Relaxed point defects in ZnAl2Se4 (I-4)

Each is one defect in a periodic cell, named by the atoms that it adds and removes. Nearby atoms may have rearranged, and its site needn't be the most stable one. Unless it was free, the lattice is the bulk crystal's, which may come from another functional.

One Zn vacancy (Al18Se36Zn8, net moment 2 μB), relaxed in r2SCAN+rVV10:
62
Lattice="0 0 -10.8526 8.3029 -8.3029 -5.4263 -16.6059 0 10.8526" pbc="T T T"
Se 6.905 -6.999 -12.301
Zn 0.001 -5.557 -10.85
Al 2.813 -8.301 -10.837
Zn 5.548 -5.553 -10.85
Al 2.745 -2.793 -10.846
Se -1.214 -1.367 -9.661
Se -1.473 -6.906 -9.415
Se 4.115 -6.897 -9.386
Se 1.471 -4.225 -9.395
Al -0.002 -2.775 -8.162
Al 5.606 -8.265 -8.066
Se -1.411 -4.214 -6.85
Se -4.083 -1.3 -6.869
Se -4.164 -6.858 -6.849
Se 1.4 -6.84 -6.848
Se 4.114 -4.221 -6.849
Zn 2.782 -8.299 -5.429
Al -5.565 -5.531 -5.413
Al -0.01 -5.527 -5.414
Zn -2.762 -2.763 -5.397
Zn -8.304 -2.746 -5.424
Al 0 0 -5.424
Se -7.089 -6.936 -4.234
Se -1.319 -6.948 -3.99
Se 4.247 -6.939 -3.997
Se -9.774 -4.078 -3.969
Se -4.239 -4.132 -3.98
Se 1.317 -4.126 -3.97
Se -6.83 -1.397 -3.988
Se -1.298 -1.397 -3.971
Al -2.789 -5.554 -2.711
Al -8.301 -5.528 -2.736
Al 2.789 -5.541 -2.704
Al -8.303 0 -2.709
Se -4.22 -7.003 -1.443
Se 1.391 -7.007 -1.422
Se -12.417 -4.082 -1.423
Se -6.892 -4.089 -1.424
Se -1.367 -4.114 -1.44
Se -9.703 -1.463 -1.421
Se 1.277 -1.514 -1.373
Se -4.139 -1.445 -1.423
Zn -5.541 -5.54 0.029
Al -8.293 -2.776 0.013
Al -2.738 -2.772 0.013
Zn -11.085 -0.004 -0.002
Se -4.064 -4.171 1.446
Se -12.55 -1.364 1.429
Se -6.984 -1.355 1.436
Se -7.005 -6.906 1.455
Se -9.62 -4.177 1.456
Al -11.092 -2.762 2.722
Al -5.514 -2.749 2.715
Se -6.936 -4.189 3.986
Se -15.208 -1.304 3.978
Se -9.694 -1.296 4.005
Se -9.58 -6.789 4.053
Al -11.048 -5.51 5.432
Zn -13.851 -2.75 5.429
Al -11.116 -0.002 5.442
Se -12.418 -1.406 6.893
Al -13.909 -0.038 8.212
